Relaxed surfaces of AgAu5Cu6 (C2/m)

Miller indices refer to the conventional cell with roughly a = 9.1 Å, b = 5.7 Å, c = 6.7 Å, beta = 96.5°. A slab's termination, or an adsorbate's site, needn't be the most stable one. Unless it was free, the lattice is the bulk crystal's, which may come from another functional.

A (001) slab with O added as an adsorbate (Ag2Au10Cu12O), relaxed in r2SCAN with the first 16 atoms held:
25
Lattice="5.3895 0 0 2.3961 4.8276 0 0 0 25.6065" pbc="T T F"
Au 1.159 0.718 5.926
Au 5.081 3.151 5.903
Cu 3.854 0.728 6.085
Cu 2.366 3.129 6.085
Cu 6.288 2.261 8.071
Cu 4.821 4.627 8.071
Au 3.59 2.226 8.312
Ag 7.512 4.658 8.34
Au 1.719 1.066 10.288
Au 5.69 3.528 10.342
Cu 4.44 1.142 10.593
Cu 2.997 3.469 10.593
Cu 2.977 0.235 12.513
Cu 1.534 2.562 12.513
Au 0.284 0.176 12.764
Au 4.255 2.638 12.818
Ag 6.329 3.924 14.746
Au 2.483 1.539 14.831
Cu 5.188 1.482 14.999
Cu 3.634 3.988 14.999
Cu 3.65 0.733 17.081
Cu 2.28 2.944 17.081
Au 4.935 3.06 17.058
Au 1.08 0.67 17.23
O 7.188 4.457 18.065

A (001) slab with O added as an adsorbate (Ag2Au10Cu12O), relaxed in r2SCAN with the first 16 atoms held:
25
Lattice="5.3895 0 0 2.3961 4.8276 0 0 0 25.6065" pbc="T T F"
Au 1.159 0.718 5.926
Au 5.081 3.151 5.903
Cu 3.854 0.728 6.085
Cu 2.366 3.129 6.085
Cu 6.288 2.261 8.071
Cu 4.821 4.627 8.071
Au 3.59 2.226 8.312
Ag 7.512 4.658 8.34
Au 1.719 1.066 10.288
Au 5.69 3.528 10.342
Cu 4.44 1.142 10.593
Cu 2.997 3.469 10.593
Cu 2.977 0.235 12.513
Cu 1.534 2.562 12.513
Au 0.284 0.176 12.764
Au 4.255 2.638 12.818
Au 2.409 1.494 14.758
Ag 6.24 3.869 14.779
Cu 5.108 1.412 15.033
Cu 3.536 3.948 15.033
Cu 3.758 0.446 17.105
Au 4.813 2.984 17.119
Cu 2.07 3.168 17.105
Au 0.941 0.583 17.261
O 2.704 1.677 18.021

A (001) slab with OH added as an adsorbate (Ag2Au10Cu12HO), relaxed in r2SCAN with the first 16 atoms held:
26
Lattice="5.3895 0 0 2.3961 4.8276 0 0 0 25.6065" pbc="T T F"
Au 1.159 0.718 5.926
Au 5.081 3.151 5.903
Cu 3.854 0.728 6.085
Cu 2.366 3.129 6.085
Cu 6.288 2.261 8.071
Cu 4.821 4.627 8.071
Au 3.59 2.226 8.312
Ag 7.512 4.658 8.34
Au 1.719 1.066 10.288
Au 5.69 3.528 10.342
Cu 4.44 1.142 10.593
Cu 2.997 3.469 10.593
Cu 2.977 0.235 12.513
Cu 1.534 2.562 12.513
Au 0.284 0.176 12.764
Au 4.255 2.638 12.818
Au 2.409 1.493 14.819
Ag 6.263 3.882 14.79
Cu 5.088 1.44 15.008
Cu 3.553 3.916 15.009
Au 0.886 0.548 17.138
Cu 3.685 0.503 17.109
Au 4.866 3.016 17.109
Cu 2.09 3.076 17.108
O 2.809 1.741 18.406
H 3.059 1.896 19.322

A (001) slab with OH added as an adsorbate (Ag2Au10Cu12HO), relaxed in r2SCAN with the first 16 atoms held:
26
Lattice="5.3895 0 0 2.3961 4.8276 0 0 0 25.6065" pbc="T T F"
Au 1.159 0.718 5.926
Au 5.081 3.151 5.903
Cu 3.854 0.728 6.085
Cu 2.366 3.129 6.085
Cu 6.288 2.261 8.071
Cu 4.821 4.627 8.071
Au 3.59 2.226 8.312
Ag 7.512 4.658 8.34
Au 1.719 1.066 10.288
Au 5.69 3.528 10.342
Cu 4.44 1.142 10.593
Cu 2.997 3.469 10.593
Cu 2.977 0.235 12.513
Cu 1.534 2.562 12.513
Au 0.284 0.176 12.764
Au 4.255 2.638 12.818
Au 2.302 1.442 14.776
Ag 6.262 3.875 14.778
Cu 4.999 1.49 15.032
Cu 3.556 3.792 15.067
Cu 3.536 0.65 16.962
Au 0.805 0.503 17.118
Cu 2.199 2.872 17.151
Au 4.817 3.024 17.233
O 6.559 3.038 18.765
H 6.683 3.877 19.223
